Relaxed structures: P63/mmc PtSn(10-10) on Fm-3m LiF(100)

2 cells of PtSn(10-10) on 6 of LiF(100), with [0001] along [011]; the film is strained by +2.6% and +1.9% in the plane and −2.2% along its normal. The learned potential PET-MAD placed the film on the substrate, for up to three pairs of terminations. DFT then relaxed up to 6 Å on each side of the interface, with the rest of the substrate held and the rest of the film rigid, and the same atoms of each slab alone.

The interface (54 F, 54 Li, 16 Pt and 16 Sn atoms), relaxed in r2SCAN+rVV10:
140
Lattice="5.6093 0 0 0 8.4139 0 0 0 44.8" pbc="T T F"
F 1.407 1.402 7.081
F 4.212 1.402 7.081
F 1.407 4.207 7.081
F 4.212 4.207 7.081
F 1.407 7.011 7.081
F 4.212 7.011 7.081
Li 0.002 2.803 7.164
Li 2.806 2.803 7.164
Li 0.002 5.607 7.164
Li 2.806 5.607 7.164
Li 0.002 8.412 7.164
Li 2.806 8.412 7.164
F 0.003 -0.001 9.108
F 2.807 -0.001 9.108
Li 1.407 1.404 9.097
Li 4.211 1.404 9.097
F 0.003 2.804 9.108
F 2.807 2.804 9.108
Li 1.407 4.209 9.097
Li 4.211 4.209 9.097
F 0.003 5.609 9.108
F 2.807 5.609 9.108
Li 1.407 7.013 9.097
Li 4.211 7.013 9.097
Li 0 0 11.097
Li 2.805 0 11.097
F 1.402 1.402 11.097
F 4.207 1.402 11.097
Li 0 2.805 11.097
Li 2.805 2.805 11.097
F 1.402 4.207 11.097
F 4.207 4.207 11.097
Li 0 5.609 11.097
Li 2.805 5.609 11.097
F 1.402 7.012 11.097
F 4.207 7.012 11.097
F 0 0 13.08
F 2.805 0 13.08
Li 1.402 1.402 13.08
Li 4.207 1.402 13.08
F 0 2.805 13.08
F 2.805 2.805 13.08
Li 1.402 4.207 13.08
Li 4.207 4.207 13.08
F 0 5.609 13.08
F 2.805 5.609 13.08
Li 1.402 7.012 13.08
Li 4.207 7.012 13.08
Li 0 0 15.063
Li 2.805 0 15.063
F 1.402 1.402 15.063
F 4.207 1.402 15.063
Li 0 2.805 15.063
Li 2.805 2.805 15.063
F 1.402 4.207 15.063
F 4.207 4.207 15.063
Li 0 5.609 15.063
Li 2.805 5.609 15.063
F 1.402 7.012 15.063
F 4.207 7.012 15.063
F 0 0 17.047
F 2.805 0 17.047
Li 1.402 1.402 17.047
Li 4.207 1.402 17.047
F 0 2.805 17.047
F 2.805 2.805 17.047
Li 1.402 4.207 17.047
Li 4.207 4.207 17.047
F 0 5.609 17.047
F 2.805 5.609 17.047
Li 1.402 7.012 17.047
Li 4.207 7.012 17.047
F 1.403 1.402 19.034
F 4.207 1.402 19.034
Li 2.804 2.81 19.035
Li 5.608 2.809 19.034
F 1.403 4.214 19.037
F 4.207 4.213 19.038
Li 0.001 5.609 19.035
Li 2.803 5.61 19.034
F 1.403 7.006 19.038
F 4.207 7.007 19.039
Li 2.804 8.409 19.034
Li 5.608 8.409 19.035
Li 1.404 1.401 21.001
Li 4.207 1.402 21.024
F 2.808 2.814 21.012
F 5.607 2.814 21.012
Li 1.403 4.22 21.046
Li 4.207 4.217 21.031
F 2.814 5.612 21.049
F 5.6 5.612 21.049
Li 4.206 7.003 21.028
F 2.809 8.404 21.017
F 5.606 8.404 21.017
Li 1.403 7.001 21.052
Li 0.038 0.041 22.974
Li 2.767 0.04 22.978
F 1.403 1.404 22.965
F 4.208 1.404 22.98
Li 0.037 2.77 22.962
Li 2.77 2.771 22.966
F 1.403 4.195 23.025
F 1.403 7.022 23.031
F 4.208 4.192 23.095
Li 0.048 5.604 23.083
Li 2.758 5.605 23.085
F 4.208 7.03 23.129
Sn 4.221 3.473 25.77
Sn 4.221 7.624 25.764
Pt 0.018 1.341 26.581
Pt 2.815 1.341 26.581
Pt 0.027 5.55 26.665
Pt 2.806 5.55 26.665
Sn 1.416 3.42 27.619
Sn 1.416 7.678 27.619
Sn 4.222 1.344 28.928
Sn 4.222 5.549 28.989
Pt 0.022 3.438 30.001
Pt 2.812 3.438 30.001
Pt 0.021 7.662 29.999
Pt 2.813 7.662 29.999
Sn 1.417 1.343 31.116
Sn 1.417 5.55 31.116
Sn 4.223 3.446 32.357
Sn 4.223 7.653 32.357
Pt 0.013 1.339 33.465
Pt 2.821 1.342 33.466
Pt 0.013 5.546 33.465
Pt 2.821 5.549 33.466
Sn 1.418 3.446 34.566
Sn 1.418 7.653 34.566
Sn 4.225 1.338 35.828
Sn 4.225 5.545 35.828
Pt 0.001 3.438 36.872
Pt 2.837 3.44 36.87
Pt 0.001 7.645 36.872
Pt 2.837 7.647 36.87
Sn 1.422 1.339 37.841
Sn 1.422 5.545 37.841

The strained slab of P63/mmc PtSn(10-10) alone (16 Pt and 16 Sn atoms), relaxed in r2SCAN+rVV10:
32
Lattice="5.6093 0 0 0 8.4139 0 0 0 25.6" pbc="T T F"
Sn 4.228 3.449 6.708
Sn 4.228 7.655 6.708
Pt 0.016 1.345 7.731
Pt 2.829 1.345 7.731
Pt 0.016 5.552 7.731
Pt 2.829 5.552 7.731
Sn 1.423 3.449 8.668
Sn 1.423 7.656 8.668
Sn 4.227 1.347 10.02
Sn 4.227 5.553 10.02
Pt 0.029 3.45 11.067
Pt 2.817 3.45 11.068
Pt 0.029 7.657 11.067
Pt 2.817 7.657 11.068
Sn 1.422 1.347 12.18
Sn 1.422 5.554 12.18
Sn 4.228 3.45 13.421
Sn 4.228 7.657 13.421
Pt 0.018 1.343 14.528
Pt 2.826 1.346 14.53
Pt 0.018 5.55 14.528
Pt 2.826 5.553 14.53
Sn 1.423 3.449 15.629
Sn 1.423 7.656 15.629
Sn 4.231 1.341 16.892
Sn 4.231 5.548 16.892
Pt 0.006 3.442 17.936
Pt 2.842 3.444 17.933
Pt 0.006 7.649 17.936
Pt 2.842 7.651 17.933
Sn 1.427 1.342 18.905
Sn 1.427 5.549 18.905
